Relaxed structures from a DFT study of the hcp Ru(0001) / 7.1 O atoms per nm² / fcc Rh(111) junction

They can include metastable forms and reference structures, such as a clean host or a free molecule. Learned potentials proposed many of the starting structures, and made any amorphous part.

One of the parted halves (ORh44), relaxed in r2SCAN with the first 18 atoms held:
45
Lattice="8.0879 0 0 -4.0439 7.0043 0 0 0 34" pbc="T T F"
Rh 0.002 0.003 24.138
Rh 2.698 0.003 24.138
Rh 5.394 0.003 24.138
Rh -1.346 2.338 24.138
Rh 1.35 2.338 24.138
Rh 4.046 2.338 24.138
Rh -2.694 4.672 24.138
Rh 0.002 4.672 24.138
Rh 2.698 4.672 24.138
Rh 0.002 1.559 26.329
Rh 2.698 1.559 26.329
Rh 5.394 1.559 26.329
Rh -1.346 3.894 26.329
Rh 1.35 3.894 26.329
Rh 4.046 3.894 26.329
Rh -2.694 6.229 26.329
Rh 0.002 6.229 26.329
Rh 2.698 6.229 26.329
O 1.312 5.468 16.417
Rh 2.734 4.648 17.544
Rh 5.398 0.055 17.572
Rh -1.343 2.33 17.643
Rh -0.044 4.634 17.57
Rh 0.052 0.021 17.664
Rh 1.353 2.275 17.661
Rh 4.043 2.359 17.666
Rh 5.367 4.653 17.665
Rh 2.698 1.516 19.749
Rh -2.659 6.246 19.749
Rh 5.384 1.545 19.78
Rh 0.007 1.553 19.783
Rh -1.343 3.905 19.778
Rh 1.351 3.899 19.792
Rh 4.027 3.901 19.775
Rh -0.026 6.24 19.768
Rh 2.692 6.219 19.795
Rh 1.348 0.779 21.964
Rh 4.049 0.781 21.955
Rh 6.737 0.781 21.959
Rh -0.001 3.117 21.96
Rh 2.701 3.115 21.957
Rh 5.388 3.115 22.005
Rh -1.348 5.443 21.955
Rh 1.352 5.447 21.962
Rh 4.048 5.443 21.957

One of the parted halves (O4Ru44), relaxed in r2SCAN with the first 18 atoms held:
48
Lattice="8.0879 0 0 -4.0439 7.0043 0 0 0 34" pbc="T T F"
Ru 0 1.557 6.5
Ru 2.696 1.557 6.5
Ru 5.392 1.557 6.5
Ru -1.348 3.891 6.5
Ru 1.348 3.891 6.5
Ru 4.044 3.891 6.5
Ru -2.696 6.226 6.5
Ru 0 6.226 6.5
Ru 2.696 6.226 6.5
Ru 0 0 8.635
Ru 2.696 0 8.635
Ru 5.392 0 8.635
Ru -1.348 2.335 8.635
Ru 1.348 2.335 8.635
Ru 4.044 2.335 8.635
Ru -2.696 4.67 8.635
Ru 0 4.67 8.635
Ru 2.696 4.67 8.635
Ru -1.353 3.886 10.742
Ru -2.696 6.223 10.738
Ru -0.008 1.551 10.766
Ru 2.695 1.556 10.759
Ru 5.393 1.559 10.752
Ru 1.353 3.892 10.766
Ru 4.043 3.887 10.761
Ru -0.005 6.227 10.78
Ru 2.699 6.219 10.761
Ru 0.002 0.005 12.91
Ru -1.339 2.341 12.942
Ru 1.335 2.344 12.88
Ru 4.032 2.371 12.91
Ru 2.724 4.647 12.922
Ru -0.001 4.656 12.891
Ru 5.386 4.666 12.857
Ru -1.382 7 12.946
Ru 1.336 6.991 12.893
Ru 5.32 1.505 14.948
Ru 2.79 1.525 15.029
Ru -0.051 1.556 15.044
Ru -1.298 3.875 14.998
Ru 1.347 3.977 15.003
Ru 2.613 6.157 14.987
Ru 0.043 6.301 15.002
Ru -2.711 6.161 15.051
O -2.612 4.556 16.097
O 1.411 2.418 16.16
O 3.904 6.914 16.212
O 4.11 0.763 16.39

One of the parted halves (Rh45), relaxed in r2SCAN with the first 18 atoms held:
45
Lattice="8.0879 0 0 -4.0439 7.0043 0 0 0 34" pbc="T T F"
Rh 0.002 0.003 24.138
Rh 2.698 0.003 24.138
Rh 5.394 0.003 24.138
Rh -1.346 2.338 24.138
Rh 1.35 2.338 24.138
Rh 4.046 2.338 24.138
Rh -2.694 4.672 24.138
Rh 0.002 4.672 24.138
Rh 2.698 4.672 24.138
Rh 0.002 1.559 26.329
Rh 2.698 1.559 26.329
Rh 5.394 1.559 26.329
Rh -1.346 3.894 26.329
Rh 1.35 3.894 26.329
Rh 4.046 3.894 26.329
Rh -2.694 6.229 26.329
Rh 0.002 6.229 26.329
Rh 2.698 6.229 26.329
Rh -1.347 2.333 17.623
Rh 1.349 2.332 17.623
Rh 4.045 2.333 17.623
Rh -2.695 4.668 17.623
Rh 0.001 4.668 17.623
Rh 2.697 4.668 17.623
Rh -4.043 7.002 17.623
Rh -1.347 7.002 17.623
Rh 1.349 7.002 17.623
Rh 0.001 1.555 19.77
Rh 2.697 1.555 19.77
Rh 5.393 1.555 19.77
Rh -1.347 3.89 19.77
Rh 1.349 3.89 19.769
Rh 4.045 3.89 19.77
Rh -2.695 6.225 19.77
Rh 0.001 6.225 19.77
Rh 2.697 6.225 19.77
Rh 1.349 0.779 21.957
Rh 4.045 0.779 21.957
Rh 6.742 0.779 21.957
Rh 0.001 3.114 21.957
Rh 2.698 3.114 21.957
Rh 5.393 3.114 21.957
Rh -1.346 5.449 21.957
Rh 1.349 5.449 21.957
Rh 4.045 5.449 21.957

One of the parted halves (Rh44, net moment 0.8 μB), relaxed in r2SCAN with the first 18 atoms held:
44
Lattice="8.0879 0 0 -4.0439 7.0043 0 0 0 34" pbc="T T F"
Rh 0.002 0.003 24.138
Rh 2.698 0.003 24.138
Rh 5.394 0.003 24.138
Rh -1.346 2.338 24.138
Rh 1.35 2.338 24.138
Rh 4.046 2.338 24.138
Rh -2.694 4.672 24.138
Rh 0.002 4.672 24.138
Rh 2.698 4.672 24.138
Rh 0.002 1.559 26.329
Rh 2.698 1.559 26.329
Rh 5.394 1.559 26.329
Rh -1.346 3.894 26.329
Rh 1.35 3.894 26.329
Rh 4.046 3.894 26.329
Rh -2.694 6.229 26.329
Rh 0.002 6.229 26.329
Rh 2.698 6.229 26.329
Rh -1.347 2.334 17.611
Rh 1.34 2.352 17.645
Rh 4.057 2.353 17.645
Rh 0.013 4.649 17.645
Rh 2.697 4.669 17.621
Rh 5.383 4.651 17.646
Rh 1.374 7.003 17.645
Rh 4.025 7.003 17.646
Rh 2.699 1.522 19.732
Rh -2.662 6.245 19.733
Rh -0.029 6.245 19.733
Rh 0.012 1.553 19.777
Rh 5.385 1.553 19.777
Rh -1.346 3.904 19.776
Rh 1.354 3.896 19.778
Rh 4.043 3.896 19.778
Rh 2.698 6.223 19.778
Rh 1.351 0.779 21.957
Rh 4.045 0.779 21.956
Rh 6.742 0.778 21.961
Rh 0.005 3.117 21.961
Rh 2.698 3.115 21.954
Rh 5.391 3.117 21.961
Rh -1.346 5.451 21.956
Rh 1.35 5.45 21.955
Rh 4.046 5.45 21.956
